Relaxed structures from a DFT study of these cases:
- solid Hf(C5Me5)(C9H13N2)(Me)2 (C9H13N2 has SMILES CC(C)(C)N=Cc1ccc[n-]1); molecular crystal, 4 formula units per primitive cell
- gaseous Hf(C5Me5)(C9H13N2)(Me)2 (C9H13N2 has SMILES CC(C)(C)N=Cc1ccc[n-]1); 4 formula units per primitive cell

They can include metastable forms, forms that only their symmetry keeps from distorting, and reference structures, such as a clean host or a free molecule. Many lattices were held, and may come from another functional.

The crystal (HfC21H34N2), relaxed in rev-vdW-DF2 with the lattice free:
{"group": "P2_1/c", "cell": {"a": 14.576, "b": 8.31, "c": 17.612, "beta": 110.81}, "sites": [["C", "4e", 0.0202, 0.557, 0.3951], ["C", "4e", 0.0216, 0.6567, 0.331], ["C", "4e", 0.0835, 0.0724, 0.8982], ["C", "4e", 0.0854, 0.5822, 0.2978], ["C", "4e", 0.1092, 0.6196, 0.2286], ["C", "4e", 0.1223, 0.0851, 0.5722], ["C", "4e", 0.1328, 0.7136, 0.0863], ["C", "4e", 0.1779, 0.5545, 0.1266], ["C", "4e", 0.2091, 0.1189, 0.367], ["C", "4e", 0.2775, 0.1664, 0.2262], ["C", "4e", 0.2857, 0.5533, 0.1341], ["C", "4e", 0.2935, 0.6202, 0.4771], ["C", "4e", 0.344, 0.5141, 0.4354], ["C", "4e", 0.3659, 0.2365, 0.0285], ["C", "4e", 0.3665, 0.7282, 0.3369], ["C", "4e", 0.3759, 0.1468, 0.9582], ["C", "4e", 0.3769, 0.5613, 0.3712], ["C", "4e", 0.4283, 0.1996, 0.9078], ["C", "4e", 0.4302, 0.0709, 0.8548], ["C", "4e", 0.4774, 0.1406, 0.4136], ["C", "4e", 0.4886, 0.0719, 0.7997], ["H", "4e", 0.0182, 0.2314, 0.6901], ["H", "4e", 0.0221, 0.0744, 0.0656], ["H", "4e", 0.0453, 0.087, 0.5687], ["H", "4e", 0.0529, 0.7185, 0.0717], ["H", "4e", 0.0727, 0.7239, 0.1922], ["H", "4e", 0.1023, 0.1734, 0.9403], ["H", "4e", 0.1232, 0.0684, 0.5103], ["H", "4e", 0.1426, 0.0719, 0.3186], ["H", "4e", 0.1455, 0.7251, 0.0286], ["H", "4e", 0.1561, 0.2017, 0.5958], ["H", "4e", 0.1666, 0.6816, 0.6245], ["H", "4e", 0.1902, 0.1358, 0.4218], ["H", "4e", 0.2058, 0.1103, 0.1912], ["H", "4e", 0.2457, 0.551, 0.5014], ["H", "4e", 0.2479, 0.7129, 0.4361], ["H", "4e", 0.2652, 0.0229, 0.3809], ["H", "4e", 0.2901, 0.5535, 0.0729], ["H", "4e", 0.2903, 0.7273, 0.8166], ["H", "4e", 0.2961, 0.2096, 0.0368], ["H", "4e", 0.3108, 0.2055, 0.182], ["H", "4e", 0.3234, 0.6618, 0.166], ["H", "4e", 0.324, 0.0537, 0.6665], ["H", "4e", 0.3241, 0.0678, 0.262], ["H", "4e", 0.3479, 0.6825, 0.529], ["H", "4e", 0.3697, 0.1326, 0.5209], ["H", "4e", 0.3917, 0.7368, 0.2852], ["H", "4e", 0.4115, 0.6874, 0.8837], ["H", "4e", 0.4256, 0.2028, 0.0854], ["H", "4e", 0.4318, 0.5728, 0.6645], ["H", "4e", 0.4324, 0.0437, 0.4249], ["H", "4e", 0.4513, 0.6382, 0.0356], ["H", "4e", 0.4727, 0.1784, 0.7597], ["H", "4e", 0.4743, 0.5354, 0.2608], ["H", "4e", 0.4913, 0.1107, 0.3578], ["Hf", "4e", 0.2526, 0.1582, 0.8155], ["N", "4e", 0.1232, 0.0587, 0.8393], ["N", "4e", 0.1702, 0.5282, 0.2083]]}

A free molecule (21 C, 34 H, 1 Hf and 2 N atoms), relaxed in rev-vdW-DF2:
58
pbc="F F F"
H 3.977 0.654 3.769
H 4.186 -1.588 2.229
H 2.033 2.169 2.629
H 2.881 -2.295 -0.221
H -0.673 -2.789 -1.855
H -0.326 -2.443 -3.567
H -0.809 -1.122 -2.478
H 1.572 -3.802 -1.335
H 3.035 -3.101 -2.097
H 1.715 -3.71 -3.105
H 1.402 0.016 -3.399
H 1.867 -1.473 -4.264
H 2.963 -0.769 -3.041
H -2.283 2.496 3.416
H -1.449 3.468 2.182
H -0.513 2.444 3.29
H -3.204 2.437 -1.124
H -2.534 3.482 0.148
H -4.057 2.612 0.424
H 0.399 -1.225 2.911
H -1.094 -1.001 3.851
H 0.099 0.313 3.739
H -2.999 0.261 -2.054
H -2.895 -1.422 -1.498
H -4.213 -0.38 -0.93
H -1.88 -2.72 -0.05
H -1.921 -2.734 1.723
H -0.367 -2.613 0.878
H -1.038 2.365 -2.146
H -0.768 0.821 -2.966
H 0.592 1.915 -2.64
H 1.488 3.163 -0.387
H 0.82 3.32 1.248
H -0.196 3.686 -0.165
C 3.394 0.402 2.887
C 3.503 -0.752 2.096
C 2.391 1.194 2.306
C 2.555 -0.607 1.066
C 2.27 -1.399 -0.067
N 1.876 0.592 1.203
N 1.335 -1.05 -0.92
C -0.234 -2.052 -2.542
C 1.94 -3.181 -2.167
C 1.907 -0.952 -3.295
C -1.44 2.499 2.701
C -3.057 2.532 -0.039
C -0.384 -0.495 3.172
C -3.139 -0.399 -1.184
C -1.419 -2.286 0.848
C 1.241 -1.812 -2.206
C -0.344 1.505 -2.212
C 0.576 2.999 0.223
C -1.565 1.354 1.745
C -2.309 1.363 0.524
C -1.099 0.023 1.962
C -2.322 0.038 -0.005
C -1.562 -0.792 0.881
Hf 0.078 0.839 -0.094

A free molecule (21 C, 34 H, 1 Hf and 2 N atoms), relaxed in rev-vdW-DF2:
58
pbc="F F F"
H 4.537 -3.023 0.847
H 2.694 -3.098 2.856
H 3.322 -1.777 -1.239
H -0.052 -2.281 2.901
H -2.43 0.807 2.284
H -3.943 -0.001 1.807
H -2.744 0.434 0.566
H -1.653 -0.976 3.878
H -1.974 -2.693 3.477
H -3.315 -1.546 3.602
H -2.995 -2.129 -0.09
H -4.001 -2.452 1.347
H -2.478 -3.353 1.101
H 0.733 2.851 2.342
H 0.227 1.161 2.523
H -0.964 2.406 2.082
H 3.652 0.705 0.275
H 2.607 0.594 1.701
H 3.283 2.166 1.219
H -2.303 2.688 0.362
H -2.503 2.31 -1.361
H -1.792 3.859 -0.868
H 3.532 0.698 -1.986
H 2.501 1.107 -3.372
H 3.341 2.393 -2.477
H -1.214 2.197 -3.345
H 0.363 1.672 -3.973
H 0.117 3.363 -3.492
H -1.858 -0.023 -2.792
H -2.867 -0.148 -1.346
H -2.089 -1.592 -2.025
H 0.478 -2.193 -2.704
H 1.948 -1.209 -2.827
H 0.446 -0.662 -3.607
C 3.526 -2.623 0.831
C 2.579 -2.662 1.866
C 2.908 -1.98 -0.253
C 1.424 -2.038 1.359
C 0.135 -1.861 1.907
N 1.635 -1.622 0.056
N -0.809 -1.251 1.23
C -2.865 0.071 1.592
C -2.273 -1.655 3.269
C -2.966 -2.373 0.979
C 0.07 2.073 1.924
C 2.859 1.222 0.832
C -1.834 2.783 -0.626
C 2.807 1.432 -2.368
C -0.127 2.317 -3.231
C -2.204 -1.298 1.775
C -1.936 -0.517 -1.805
C 0.855 -1.149 -2.704
C 0.373 1.869 0.468
C 1.663 1.5 -0.028
C -0.456 2.191 -0.654
C 1.634 1.59 -1.451
C 0.322 2.006 -1.836
Hf 0.073 -0.278 -0.796
